Relaxed point defects in Ba2In2Si3O10S (Pca21)

Each is one defect in a periodic cell, named by the atoms that it adds and removes. Nearby atoms may have rearranged, and its site needn't be the most stable one. Unless it was free, the lattice is the bulk crystal's, which may come from another functional.

Si in place of one O atom (Ba16In16O79S8Si25, charge +3, atomic moments summing to 0.7 μB), loosely relaxed in r2SCAN:
144
Lattice="0 5.3066 -8.8117 0 -5.3066 -8.8117 -23.1236 0 0" pbc="T T T"
S -3.495 -0.182 -16.191
S -15.123 0.015 -16.088
O -20.651 -0.412 -14.773
O -9.143 0.39 -14.716
Ba -17.809 0.747 -14.555
Ba -6.521 -0.691 -14.465
O -0.222 1.234 -14.05
O -11.819 -1.336 -14.018
O -8.826 -2.414 -13.555
Ba -2.287 -0.581 -13.264
Ba -13.653 0.62 -13.247
In -10.098 -0.675 -13.002
In -21.599 0.605 -13.024
Si -16.211 -1.975 -12.779
O -16.203 -0.379 -12.772
O -17.696 -2.653 -12.727
O -4.717 0.46 -12.677
Si -4.81 2.051 -12.609
O -17.676 2.587 -12.541
O -22.797 -0.919 -12.277
O -11.213 0.942 -12.309
O -6.073 -2.526 -12.168
O -6.183 2.758 -12.15
O -3.487 -2.748 -11.786
In -19.433 -2.334 -11.682
S -8.031 -0.048 -11.655
S -19.521 0.09 -11.721
In -19.538 2.907 -11.714
In -8.109 -2.891 -11.571
In -8.181 2.381 -11.554
O -15.415 -2.478 -11.408
O -3.702 2.615 -11.441
O -1.128 2.588 -11.386
O -15.394 2.871 -11.361
O -0.953 -2.901 -11.313
O -12.822 -2.608 -11.317
O -12.812 2.687 -11.346
O -10.177 -2.165 -11.183
O -21.614 2.295 -11.216
O -10.195 3.159 -11.172
Si -11.339 -3.316 -11.071
Si -11.333 1.984 -11.086
Si -22.837 3.38 -11.13
O -21.518 -2.94 -10.986
Si -22.806 -1.9 -11.005
Si -2.418 -3.295 -10.68
Si -2.439 2.07 -10.552
Si -14.099 -2.021 -10.502
O -2.463 0.458 -10.532
Si -14.052 3.299 -10.497
O -14.045 -0.425 -10.336
Ba -5.333 -0.795 -10.134
Ba -16.606 0.724 -10.134
O -18.725 -2.805 -9.785
O -18.97 2.609 -9.677
O -22.854 4.149 -9.693
O -11.322 -4.003 -9.607
O -7.599 -2.607 -9.55
O -22.916 -1.138 -9.581
O -11.315 1.267 -9.638
O -7.717 2.691 -9.525
O -2.676 -2.438 -9.336
O -14.344 -2.921 -9.165
O -14.268 2.387 -9.166
O -2.397 2.802 -9.111
Ba -20.786 0.779 -8.971
Ba -20.787 -4.803 -8.868
In -1.708 -0.621 -8.902
Ba -9.446 -0.66 -8.814
Ba -9.458 4.696 -8.804
In -1.5 4.881 -8.786
In -13.033 -4.659 -8.598
In -13.025 0.626 -8.622
Si -18.424 -2.069 -8.361
O -18.529 -0.472 -8.354
O -6.894 -4.941 -8.283
Si -6.903 -3.341 -8.278
O -6.915 0.331 -8.342
Si -6.904 1.931 -8.34
O -5.413 2.586 -8.347
Si -18.379 3.267 -8.297
O -18.393 4.861 -8.304
O -5.45 -2.63 -8.091
O -0.257 -4.128 -7.972
O -11.922 -0.973 -7.901
O -17.009 2.51 -7.909
O -11.918 4.354 -7.874
O -17.101 -2.739 -7.732
O -0.149 0.696 -7.657
O -19.698 -2.669 -7.407
S -15.107 0.007 -7.295
In -3.622 2.452 -7.295
In -3.614 -2.949 -7.163
In -15.034 -2.422 -7.18
S -3.351 -0.029 -7.227
In -14.976 2.891 -7.214
O -19.492 2.742 -7.119
O -7.779 -2.859 -6.951
O -10.361 -2.742 -6.906
O -7.663 2.41 -6.93
O -10.285 2.611 -6.929
O -22.042 2.835 -6.884
O -12.993 -3.159 -6.784
O -12.936 2.124 -6.794
Si -11.824 -2.01 -6.672
Si -11.781 3.287 -6.673
Si -23.042 -3.32 -6.629
Si -0.279 2.036 -6.61
O -0.61 -1.712 -6.525
O -21.264 -0.749 -6.395
Si -22.843 -0.379 -6.434
O -1.579 2.866 -6.429
Si -20.88 -2.422 -6.335
Si -9.094 -3.32 -6.064
Si -9.03 1.995 -6.086
Si -20.656 3.3 -6.104
O -9.136 0.4 -5.926
Ba -17.725 0.747 -5.813
Ba -6.512 -0.737 -5.713
O -0.017 0.883 -5.36
O -4.413 2.792 -5.375
O -15.518 -2.732 -5.159
O -4.333 -2.496 -5.158
O -11.844 -1.296 -5.221
O -15.488 2.567 -5.206
O -20.398 -2.898 -4.877
O -8.883 -2.419 -4.727
O -20.575 2.424 -4.736
Ba -13.661 0.619 -4.426
Ba -2.461 -0.765 -4.253
In -10.111 -0.65 -4.207
O -4.755 0.462 -3.977
Si -4.76 2.061 -3.965
Si -16.233 -1.982 -3.909
O -16.256 -0.383 -3.94
In -21.669 0.839 -3.691
O -22.803 -0.863 -3.552
O -11.243 0.932 -3.47
S -19.478 0.051 -3.004
S -8.055 -0.016 -2.862
O -2.478 0.409 -1.694
O -13.984 -0.414 -1.512
Ba -5.396 -0.714 -1.349
Ba -16.58 0.674 -1.285

Si in place of one O atom (Ba16In16O79S8Si25, charge -1, atomic moments summing to 0.4 μB), loosely relaxed in r2SCAN:
144
Lattice="0 5.3066 -8.8117 0 -5.3066 -8.8117 -23.1236 0 0" pbc="T T T"
S -3.62 -0.049 -16.058
S -15.096 0.09 -16.079
O -20.724 -0.432 -14.852
O -9.139 0.397 -14.744
Ba -6.421 -0.793 -14.536
Ba -18.011 0.723 -14.527
O -0.285 1.163 -14.092
O -11.793 -1.311 -13.991
O -20.281 2.174 -13.983
O -8.821 -2.434 -13.57
Ba -2.168 -0.71 -13.229
Ba -13.662 0.663 -13.238
O -17.624 -2.364 -13.001
In -10.07 -0.654 -13.002
In -21.644 0.587 -13.029
Si -16.133 -1.79 -12.804
O -4.746 0.344 -12.814
O -16.119 -0.189 -12.707
Si -4.825 1.937 -12.747
O -17.649 2.786 -12.677
O -6.281 2.64 -12.626
O -22.819 -1.081 -12.382
O -11.188 0.949 -12.276
O -6.067 -2.602 -12.185
In -19.481 3.223 -11.762
In -19.322 -2.354 -11.709
S -8.004 -0.06 -11.661
S -19.598 0.099 -11.662
In -8.083 -2.906 -11.581
O -3.538 -2.818 -11.603
In -8.125 2.386 -11.633
O -15.407 -2.368 -11.402
O -1.547 2.598 -11.387
O -12.799 -2.582 -11.29
O -4.095 2.366 -11.311
O -12.802 2.709 -11.332
O -15.423 2.999 -11.307
O -1.005 -2.936 -11.166
O -10.147 -2.162 -11.178
O -10.161 3.161 -11.155
Si -11.326 -3.3 -11.058
O -21.491 -2.958 -11.05
Si -11.323 2.004 -11.066
Si -22.792 -1.96 -11.03
O -22.336 1.386 -10.963
Si -23.083 2.798 -10.888
Si -2.42 -3.369 -10.51
Si -14.088 -1.95 -10.501
Si -2.741 1.941 -10.487
Si -14.043 3.366 -10.492
O -13.964 -0.357 -10.348
O -2.596 0.352 -10.317
Ba -16.598 -4.553 -10.059
Ba -5.188 -0.819 -10.148
Ba -16.777 0.77 -10.15
O -18.193 -2.4 -9.907
O -18.815 2.681 -9.786
O -11.284 -3.992 -9.597
O -7.574 -2.586 -9.561
O -22.91 -1.213 -9.611
O -11.296 1.31 -9.607
O -7.519 2.737 -9.649
O -23.074 3.629 -9.491
O -2.749 -2.458 -9.202
O -14.305 -2.829 -9.148
O -14.225 2.485 -9.144
O -2.857 2.835 -9.145
Ba -20.959 -4.744 -8.893
Ba -9.425 -0.648 -8.815
Ba -9.429 4.65 -8.818
Ba -20.974 0.611 -8.748
In -13.032 -4.605 -8.582
In -1.535 -0.686 -8.616
In -13.053 0.68 -8.61
In -1.582 4.575 -8.59
Si -18.275 -1.92 -8.363
O -6.879 0.388 -8.394
Si -6.879 1.983 -8.35
O -6.915 -4.916 -8.309
Si -6.897 -3.318 -8.274
O -18.346 -0.324 -8.255
Si -18.405 3.334 -8.347
O -18.417 4.932 -8.293
O -5.476 2.73 -8.053
O -0.384 -4.456 -7.958
O -5.465 -2.595 -8.022
O -11.883 -0.9 -7.892
O -17.036 2.602 -7.851
O -0.425 0.831 -7.761
O -11.869 4.433 -7.832
O -19.645 -2.594 -7.678
O -17.07 -2.672 -7.555
S -15.115 0.098 -7.293
O -19.573 2.77 -7.28
In -3.543 -2.928 -7.192
S -3.604 -0.104 -7.226
In -3.596 2.332 -7.198
In -15.046 2.931 -7.208
In -15.044 -2.351 -7.14
O -7.815 2.454 -7.056
O -7.808 -2.824 -6.973
O -22.068 -2.563 -7.013
O -10.367 -2.723 -6.938
O -10.345 2.593 -6.908
O -22.078 2.708 -6.858
O -12.974 -3.102 -6.795
O -1.521 -2.284 -6.773
O -12.949 2.184 -6.804
O -1.582 3.07 -6.759
Si -0.312 -3.403 -6.721
Si -11.815 -1.958 -6.68
Si -11.806 3.332 -6.655
Si -0.387 1.949 -6.609
Si -20.618 -2.116 -6.395
O -20.452 -0.546 -6.161
Si -20.711 3.289 -6.202
Si -9.11 -3.312 -6.091
Si -9.071 1.99 -6.103
O -9.118 0.394 -5.939
Ba -18.011 0.741 -5.763
Ba -6.393 -0.746 -5.731
O -4.29 2.722 -5.264
O -11.815 -1.256 -5.226
O -15.295 -2.577 -5.073
O -4.055 -2.586 -5.143
O -0.427 1.342 -5.11
O -15.176 2.866 -5.135
O -20.41 2.456 -4.841
O -8.965 -2.431 -4.741
Ba -2.155 -0.687 -4.395
Ba -13.692 0.718 -4.443
In -10.094 -0.631 -4.197
O -16.133 -0.246 -3.969
In -21.677 0.984 -4.049
Si -16.173 -1.843 -3.92
O -4.689 0.381 -3.908
Si -4.701 1.979 -3.875
Si -21.856 -1.406 -3.581
O -11.216 0.953 -3.461
S -7.999 -0.038 -2.875
S -19.155 0.444 -2.775
O -13.892 -0.349 -1.522
O -2.517 0.338 -1.527
Ba -5.22 -0.726 -1.275

Si in place of one S atom (Ba16In16O80S7Si25, charge -2), loosely relaxed in r2SCAN:
144
Lattice="0 5.3066 -8.8117 0 -5.3066 -8.8117 -23.1236 0 0" pbc="T T T"
S -15.071 0.037 -16.083
S -3.611 -0.016 -16.038
O -20.774 -0.464 -15.037
O -9.087 0.406 -14.762
Ba -17.938 0.737 -14.574
Ba -6.363 -0.75 -14.546
O -0.266 1.238 -14.081
O -11.792 -1.266 -14.021
O -8.878 -2.422 -13.571
Ba -2.171 -0.635 -13.227
Ba -13.737 0.645 -13.204
In -21.605 0.477 -13.138
In -10.055 -0.636 -13.025
O -16.18 -0.45 -12.77
Si -16.246 -2.046 -12.712
O -4.751 0.427 -12.738
Si -4.732 2.023 -12.712
O -17.658 2.726 -12.681
O -6.163 -2.557 -12.454
O -22.933 -1.11 -12.455
O -17.623 -2.83 -12.386
O -6.145 2.768 -12.405
O -11.201 0.94 -12.305
Si -19.502 0.112 -11.867
S -8.003 -0.026 -11.664
In -19.624 2.734 -11.656
In -8.059 -2.905 -11.615
In -19.628 -2.298 -11.6
In -8.067 2.414 -11.612
O -3.756 2.515 -11.459
O -3.808 -2.798 -11.438
O -15.249 -2.524 -11.446
O -15.351 2.856 -11.396
O -1.241 -2.861 -11.327
O -12.691 -2.562 -11.31
O -1.195 2.623 -11.277
O -12.756 2.714 -11.335
O -21.726 -3.199 -11.206
Si -22.901 -2.067 -11.164
O -10.119 3.121 -11.161
Si -11.26 -3.332 -11.064
O -10.081 -2.192 -11.142
Si -11.299 1.981 -11.078
Si -22.868 3.42 -10.99
O -21.668 2.374 -10.915
Si -2.546 -3.329 -10.508
Si -14.007 -2.001 -10.521
Si -2.49 2.032 -10.508
Si -14.04 3.316 -10.515
O -13.964 -0.401 -10.382
O -2.504 0.43 -10.365
Ba -5.164 -0.73 -10.127
Ba -16.828 0.76 -10.133
O -22.929 -1.287 -9.739
O -11.257 -4.062 -9.621
O -18.984 -2.862 -9.589
O -7.461 -2.542 -9.626
O -11.287 1.26 -9.63
O -18.856 2.604 -9.642
O -7.479 2.754 -9.616
O -22.979 4.182 -9.567
O -14.178 -2.86 -9.158
O -2.739 -2.408 -9.18
O -14.195 2.449 -9.155
O -2.761 2.905 -9.162
Ba -20.955 0.672 -8.901
Ba -20.964 -4.661 -8.826
Ba -9.39 -0.656 -8.801
Ba -9.39 4.641 -8.796
In -1.49 -0.668 -8.677
In -13.037 -4.67 -8.628
In -13.059 0.632 -8.64
In -1.559 4.701 -8.572
O -6.871 -4.889 -8.357
O -18.399 -0.455 -8.355
Si -6.841 -3.293 -8.318
Si -18.415 -2.05 -8.295
O -6.875 0.417 -8.348
Si -6.854 2.012 -8.306
Si -18.353 3.296 -8.282
O -18.351 4.893 -8.276
O -5.432 -2.559 -8.011
O -0.426 0.938 -7.968
O -5.445 2.746 -7.99
O -0.428 -4.288 -7.946
O -16.983 -2.758 -7.946
O -11.861 -0.913 -7.882
O -16.953 2.541 -7.924
O -11.854 4.384 -7.878
S -15.087 0.028 -7.289
S -3.587 -0.045 -7.283
In -3.49 -2.88 -7.2
In -15.042 -2.417 -7.218
In -3.494 2.381 -7.206
In -15.044 2.898 -7.192
O -19.375 2.739 -7.087
O -7.804 -2.804 -7.044
O -21.989 -2.505 -6.995
O -19.407 -2.49 -7.025
O -7.827 2.507 -7.043
O -21.958 2.627 -6.979
O -10.35 -2.729 -6.924
O -10.375 2.548 -6.908
O -12.961 -3.124 -6.774
O -1.47 3.095 -6.754
Si -0.28 -3.296 -6.688
O -1.48 -2.16 -6.74
Si -11.809 -1.98 -6.671
Si -0.292 1.932 -6.703
O -12.988 2.199 -6.748
Si -11.816 3.327 -6.662
Si -20.665 3.246 -6.191
Si -9.067 -3.303 -6.113
Si -20.7 -1.94 -6.144
O -20.712 -0.331 -6.058
Si -9.078 1.996 -6.102
O -9.08 0.399 -5.94
Ba -6.346 -0.748 -5.736
Ba -17.994 0.72 -5.689
O -0.301 1.181 -5.275
O -15.397 -2.681 -5.169
O -4.132 -2.544 -5.219
O -11.791 -1.267 -5.218
O -15.581 2.532 -5.203
O -4.114 2.761 -5.221
O -20.654 -2.721 -4.76
O -8.867 -2.426 -4.762
O -20.464 2.406 -4.815
Ba -2.13 -0.65 -4.396
Ba -13.72 0.679 -4.409
In -10.058 -0.645 -4.214
In -21.613 0.64 -4.226
Si -16.197 -1.939 -3.951
O -16.126 -0.342 -3.958
O -4.727 0.421 -3.949
Si -4.738 2.016 -3.914
O -11.179 0.945 -3.49
O -22.851 -0.846 -3.416
S -19.573 -0.048 -2.886
S -7.999 -0.039 -2.847
O -13.942 -0.395 -1.556
O -2.615 0.389 -1.496
Ba -16.849 0.754 -1.374
Ba -5.173 -0.76 -1.315

Si in place of one S atom (Ba16In16O80S7Si25, charge -1, atomic moments summing to 0.4 μB), loosely relaxed in r2SCAN:
144
Lattice="0 5.3066 -8.8117 0 -5.3066 -8.8117 -23.1236 0 0" pbc="T T T"
S -3.614 -0.047 -16.054
S -15.111 0.058 -16.104
O -20.681 -0.464 -14.971
O -9.123 0.399 -14.74
Ba -17.967 0.775 -14.617
Ba -6.407 -0.732 -14.519
O -0.299 1.197 -14.051
O -11.786 -1.303 -14.027
O -8.864 -2.427 -13.542
Ba -2.22 -0.717 -13.242
In -21.643 0.467 -13.171
Ba -13.716 0.598 -13.228
In -10.078 -0.641 -13.005
O -17.653 2.765 -12.817
Si -16.209 -1.95 -12.713
O -16.284 -0.348 -12.746
O -4.728 0.427 -12.728
Si -4.713 2.024 -12.708
O -17.609 -2.758 -12.637
O -22.931 -1.104 -12.445
O -6.134 -2.553 -12.276
O -11.231 0.938 -12.285
O -6.061 2.756 -12.16
In -19.537 -2.386 -11.702
S -8.002 -0.027 -11.676
Si -19.634 0.111 -11.709
O -3.511 2.531 -11.661
In -19.5 2.814 -11.683
In -8.102 -2.903 -11.581
O -3.661 -2.754 -11.59
In -8.08 2.414 -11.571
O -15.421 2.911 -11.364
O -1.133 -2.942 -11.282
O -12.803 -2.603 -11.326
O -15.417 -2.372 -11.296
O -12.817 2.702 -11.313
O -21.637 -3.145 -11.235
Si -22.862 -2.063 -11.156
O -10.164 -2.145 -11.175
O -0.981 2.464 -11.187
O -10.167 3.151 -11.19
Si -11.322 -3.304 -11.072
Si -11.335 2 -11.075
Si -22.761 3.422 -10.959
O -21.446 2.513 -10.778
Si -2.512 -3.337 -10.555
Si -2.396 1.997 -10.554
Si -14.051 -1.97 -10.478
Si -14.085 3.33 -10.491
O -2.504 0.399 -10.384
O -13.93 -0.373 -10.343
Ba -5.179 -0.746 -10.164
Ba -16.689 0.725 -10.101
O -18.441 2.72 -9.79
O -18.838 -2.836 -9.682
O -22.893 -1.271 -9.734
O -11.298 -4.003 -9.614
O -7.664 -2.61 -9.551
O -11.303 1.308 -9.613
O -22.972 4.248 -9.586
O -7.683 2.688 -9.53
O -2.729 -2.427 -9.224
O -2.734 2.886 -9.231
O -14.214 -2.843 -9.121
O -14.286 2.452 -9.135
Ba -20.974 -4.611 -8.839
Ba -9.426 -0.613 -8.815
Ba -21.02 0.666 -8.798
Ba -9.422 4.691 -8.817
In -1.518 -0.679 -8.704
In -13.039 -4.649 -8.602
In -13.04 0.667 -8.595
In -1.595 4.714 -8.623
O -6.882 -4.943 -8.366
O -18.435 -0.438 -8.39
O -6.884 0.362 -8.35
Si -6.876 -3.345 -8.329
Si -18.415 -2.037 -8.326
Si -6.885 1.96 -8.312
Si -18.326 3.324 -8.297
O -5.433 -2.623 -8.202
O -5.441 2.682 -8.185
O -18.388 4.923 -8.248
O -0.423 -4.328 -7.915
O -11.874 -0.913 -7.859
O -0.419 0.876 -7.905
O -11.87 4.385 -7.878
O -17.029 -2.725 -7.8
O -17.051 2.595 -7.581
O -19.609 2.716 -7.403
In -3.568 -2.902 -7.254
S -3.581 -0.08 -7.281
S -15.11 0.053 -7.277
In -3.568 2.355 -7.272
O -19.554 -2.514 -7.195
In -15.025 -2.403 -7.182
In -15.025 2.906 -7.138
O -7.696 -2.885 -6.949
O -10.28 -2.686 -6.921
O -22.089 -2.48 -6.915
O -7.703 2.421 -6.931
O -10.292 2.605 -6.929
O -22.097 2.722 -6.932
O -12.912 -3.159 -6.784
O -12.925 2.16 -6.799
Si -0.349 -3.331 -6.657
O -1.577 -2.242 -6.7
Si -11.773 -1.995 -6.666
Si -0.37 1.909 -6.66
O -1.585 3.01 -6.722
Si -11.774 3.315 -6.678
Si -20.701 3.24 -6.277
Si -20.732 -1.965 -6.165
Si -9.031 -3.312 -6.082
Si -9.045 1.991 -6.076
O -20.705 -0.358 -6.041
O -9.125 0.395 -5.922
Ba -6.395 -0.734 -5.716
Ba -18.009 0.686 -5.749
O -4.34 -2.559 -5.307
O -4.307 2.747 -5.312
O -11.778 -1.309 -5.2
O -0.304 1.172 -5.225
O -15.285 -2.618 -5.128
O -15.261 2.724 -5.068
O -20.391 2.375 -4.936
O -20.528 -2.797 -4.81
O -8.823 -2.429 -4.733
Ba -2.134 -0.709 -4.397
Ba -13.673 0.627 -4.422
In -10.066 -0.654 -4.188
In -21.612 0.636 -4.234
Si -16.179 -1.899 -3.965
O -16.15 -0.298 -3.967
O -4.722 0.425 -3.943
Si -4.756 2.02 -3.923
O -11.198 0.943 -3.469
O -22.786 -0.923 -3.45
S -19.551 0.033 -2.895
S -7.991 -0.04 -2.861
O -13.963 -0.382 -1.53
O -2.639 0.383 -1.538
Ba -16.78 0.709 -1.352
Ba -5.174 -0.769 -1.349

Si in place of one In atom (Ba16In15O80S8Si25, charge +1), loosely relaxed in r2SCAN:
144
Lattice="0 5.3066 -8.8117 0 -5.3066 -8.8117 -23.1236 0 0" pbc="T T T"
S -3.601 -0.033 -16.187
S -15.114 0.031 -16.095
O -9.093 0.441 -14.77
Ba -6.397 -0.702 -14.552
O -20.771 -0.465 -14.64
Ba -17.87 0.724 -14.594
O -11.818 -1.257 -14.057
O -22.927 1.021 -13.954
O -8.87 -2.385 -13.571
O -20.628 2.016 -13.65
Ba -2.208 -0.601 -13.302
Si -21.504 0.372 -13.349
Ba -13.708 0.624 -13.221
In -10.084 -0.606 -13.048
O -4.686 0.489 -12.799
Si -4.75 2.087 -12.771
Si -16.264 -1.979 -12.712
O -16.289 -0.38 -12.725
O -17.768 2.602 -12.62
O -17.703 -2.713 -12.529
O -22.451 -0.83 -12.531
O -6.09 -2.499 -12.312
O -11.246 0.961 -12.315
O -6.098 2.787 -12.202
S -19.838 0.044 -11.838
In -19.579 -2.428 -11.662
S -8.023 0.007 -11.702
O -3.569 2.631 -11.701
In -19.607 2.85 -11.657
In -8.083 -2.853 -11.613
In -8.104 2.449 -11.595
O -3.63 -2.672 -11.5
O -1.089 -2.478 -11.466
O -15.391 -2.454 -11.375
O -15.446 2.827 -11.382
O -12.802 -2.569 -11.331
O -1.035 2.484 -11.287
O -12.838 2.717 -11.341
O -21.627 -3.02 -11.185
O -10.158 -2.144 -11.189
Si -22.717 -1.809 -11.231
O -10.182 3.167 -11.199
Si -11.324 -3.291 -11.096
Si -11.347 2.016 -11.097
Si -22.789 3.367 -11.034
O -21.518 2.369 -10.947
Si -2.331 -3.159 -10.607
Si -2.455 2.075 -10.631
Si -14.074 -1.993 -10.494
O -2.541 0.466 -10.512
Si -14.116 3.296 -10.509
O -14.031 -0.396 -10.33
Ba -5.252 -0.696 -10.198
Ba -16.717 0.703 -10.06
O -22.792 -0.976 -9.853
O -18.949 -2.757 -9.678
O -18.829 2.51 -9.693
O -11.324 -4.012 -9.646
O -7.587 -2.534 -9.598
O -11.334 1.307 -9.642
O -7.605 2.753 -9.572
O -22.91 4.173 -9.637
O -2.705 2.913 -9.264
O -14.281 -2.889 -9.152
O -2.417 -2.389 -9.166
O -14.309 2.409 -9.159
Ba -20.988 -4.625 -8.872
In -1.487 -0.447 -8.891
Ba -9.429 -0.607 -8.827
Ba -20.937 0.728 -8.839
Ba -9.421 4.712 -8.817
In -1.551 4.743 -8.707
In -13.048 -4.66 -8.635
In -13.051 0.655 -8.617
O -6.88 -4.886 -8.379
Si -6.844 -3.287 -8.355
O -6.881 0.403 -8.353
O -18.435 4.885 -8.365
Si -18.474 -2.067 -8.277
O -18.516 -0.469 -8.288
Si -6.88 2.001 -8.322
Si -18.396 3.288 -8.327
O -5.375 -2.594 -8.243
O -5.428 2.706 -8.134
O -17.068 -2.762 -7.853
O -11.91 -0.932 -7.903
O -0.302 0.923 -7.902
O -11.911 4.367 -7.922
O -17.041 2.555 -7.817
O -0.296 -4.507 -7.736
In -3.524 -2.868 -7.258
S -3.411 -0.066 -7.296
S -15.129 0.021 -7.264
In -3.546 2.416 -7.265
In -15.049 -2.424 -7.188
O -19.529 2.844 -7.17
In -15.042 2.895 -7.179
O -19.571 -2.673 -7.141
O -7.708 -2.802 -7.002
O -7.745 2.477 -6.978
O -10.317 -2.687 -6.936
O -22.154 -2.457 -6.865
O -10.337 2.608 -6.937
O -22.056 2.795 -6.894
O -12.97 -3.137 -6.78
O -12.979 2.176 -6.782
Si -11.804 -1.986 -6.685
Si -0.332 1.948 -6.653
O -1.548 3.03 -6.723
Si -11.811 3.327 -6.693
Si -0.269 -3.483 -6.506
O -1.644 -2.705 -6.217
Si -9.028 -3.267 -6.117
Si -20.748 -2.187 -6.088
Si -9.067 2.023 -6.1
Si -20.715 3.228 -6.126
O -9.13 0.428 -5.941
O -20.57 -0.631 -5.768
Ba -6.411 -0.662 -5.711
Ba -17.941 0.724 -5.734
O -4.416 -2.489 -5.37
O -4.159 2.805 -5.263
O -15.567 -2.756 -5.172
O -11.821 -1.275 -5.23
O -0.233 1.202 -5.222
O -15.532 2.598 -5.156
O -8.84 -2.383 -4.764
O -20.423 2.328 -4.823
Ba -2.168 -0.668 -4.401
Ba -13.709 0.624 -4.401
In -10.089 -0.62 -4.224
In -21.607 0.559 -4.232
O -16.274 -0.402 -3.956
Si -16.299 -2 -3.926
O -4.658 0.493 -3.915
Si -4.683 2.091 -3.89
O -22.779 -0.974 -3.514
O -11.24 0.966 -3.507
S -8.02 0.006 -2.877
S -19.568 0.018 -2.819
O -2.277 0.549 -1.673
O -14.058 -0.412 -1.538
Ba -5.227 -0.72 -1.369
Ba -16.726 0.739 -1.311

In in place of one O atom (Ba16In17O79S8Si24, charge +1), loosely relaxed in r2SCAN:
144
Lattice="0 5.3066 -8.8117 0 -5.3066 -8.8117 -23.1236 0 0" pbc="T T T"
S -3.675 0.029 -16.214
S -15.079 -0.057 -16.059
O -20.673 -0.357 -14.845
O -9.123 0.394 -14.763
Ba -6.457 -0.682 -14.588
Ba -17.832 0.625 -14.559
O -0.263 1.137 -14.069
O -11.789 -1.322 -14.048
O -8.815 -2.423 -13.577
O -20.467 2.31 -13.582
Ba -2.263 -0.653 -13.363
Ba -13.678 0.51 -13.193
In -21.62 0.548 -13.051
In -10.075 -0.662 -13.03
O -4.714 0.477 -12.861
Si -4.77 2.071 -12.827
Si -16.196 -2.049 -12.651
O -16.25 -0.45 -12.674
O -17.669 2.549 -12.672
O -17.622 -2.821 -12.541
O -22.727 -1.166 -12.32
O -11.223 0.912 -12.284
O -6.14 2.778 -12.326
O -6.008 -2.529 -12.177
O -3.418 -2.692 -11.755
S -19.539 0.017 -11.663
S -7.999 -0.033 -11.714
O -3.631 2.601 -11.726
In -8.061 -2.875 -11.607
In -19.433 -2.44 -11.574
In -8.125 2.407 -11.626
In -19.452 2.66 -11.583
O -1.112 2.558 -11.43
O -12.802 -2.617 -11.319
O -15.402 -2.489 -11.256
O -12.852 2.642 -11.313
O -15.462 2.823 -11.289
O -10.158 -2.165 -11.208
O -10.198 3.147 -11.207
Si -11.314 -3.321 -11.094
Si -11.344 1.979 -11.08
Si -22.745 3.161 -11.075
O -0.876 -2.852 -11.026
O -21.634 1.965 -11.044
Si -22.73 -1.816 -10.796
O -21.398 -2.732 -10.689
Si -2.489 2.065 -10.681
Si -2.405 -3.236 -10.574
O -2.513 0.471 -10.475
Si -14.1 3.248 -10.454
Si -14.044 -2.041 -10.436
O -13.985 -0.442 -10.282
Ba -5.223 -0.701 -10.206
Ba -16.645 0.595 -10.042
O -18.676 -2.886 -9.678
O -22.854 4.043 -9.72
O -11.3 -4.042 -9.644
O -7.678 -2.574 -9.574
O -22.955 -0.868 -9.556
O -11.318 1.286 -9.617
O -18.73 2.389 -9.622
O -7.711 2.707 -9.599
O -2.752 2.955 -9.361
O -2.73 -2.32 -9.27
O -14.214 -2.934 -9.092
O -14.315 2.363 -9.105
Ba -9.447 -0.62 -8.85
Ba -20.916 -4.704 -8.778
Ba -9.429 4.692 -8.846
In -1.558 4.743 -8.799
In -1.646 -0.442 -8.655
Ba -20.906 0.6 -8.661
In -13.014 -4.71 -8.602
In -13.031 0.628 -8.573
O -6.885 -4.902 -8.408
Si -6.885 -3.304 -8.356
O -6.897 0.385 -8.409
Si -6.913 1.982 -8.383
Si -18.316 -2.158 -8.268
O -18.423 -0.565 -8.27
O -5.476 2.728 -8.298
O -18.406 4.782 -8.31
O -5.454 -2.544 -8.232
Si -18.413 3.191 -8.238
O -0.376 -4.377 -7.971
O -11.913 -0.989 -7.903
O -11.882 4.312 -7.913
O -0.384 1.033 -7.809
O -16.949 -2.844 -7.741
O -17.122 2.486 -7.555
In -3.631 2.549 -7.364
In -3.582 -2.86 -7.325
S -3.618 0.07 -7.305
O -19.731 2.737 -7.272
O -19.463 -2.761 -7.191
S -15.122 -0.014 -7.222
In -14.961 -2.46 -7.12
In -15.041 2.809 -7.105
O -1.579 3.384 -7.075
O -7.704 -2.872 -6.965
O -10.296 -2.72 -6.962
O -7.709 2.437 -6.99
O -22.012 -2.624 -6.92
O -10.298 2.574 -6.938
O -12.916 -3.214 -6.751
O -12.932 2.105 -6.774
Si -0.337 -3.395 -6.693
O -1.537 -2.273 -6.722
Si -11.779 -2.035 -6.682
Si -0.587 2.163 -6.703
Si -11.781 3.269 -6.687
O -22.194 2.787 -6.425
Si -20.624 -2.211 -6.186
Si -9.044 -3.316 -6.111
Si -9.03 1.989 -6.106
Si -20.682 3.347 -6.089
O -9.105 0.392 -5.95
O -20.593 -0.624 -5.936
Ba -6.454 -0.684 -5.766
Ba -17.971 0.618 -5.649
O -4.316 -2.463 -5.382
O -4.321 2.849 -5.377
O -1.165 1.703 -5.257
O -11.792 -1.315 -5.235
O -15.368 -2.761 -5.083
O -15.353 2.575 -5.046
O -8.871 -2.423 -4.767
O -20.304 2.604 -4.707
Ba -2.321 -0.671 -4.485
Ba -13.68 0.54 -4.378
In -10.08 -0.646 -4.222
In -22.452 1.906 -4.134
In -21.685 -0.577 -3.969
O -4.664 0.495 -4.009
Si -4.664 2.094 -3.969
Si -16.216 -2.039 -3.898
O -16.233 -0.439 -3.928
O -11.22 0.939 -3.505
S -8.012 -0.012 -2.899
S -19.548 -0.164 -2.75
O -2.506 0.47 -1.656
O -13.994 -0.461 -1.502
Ba -5.253 -0.703 -1.427
Ba -16.647 0.604 -1.268
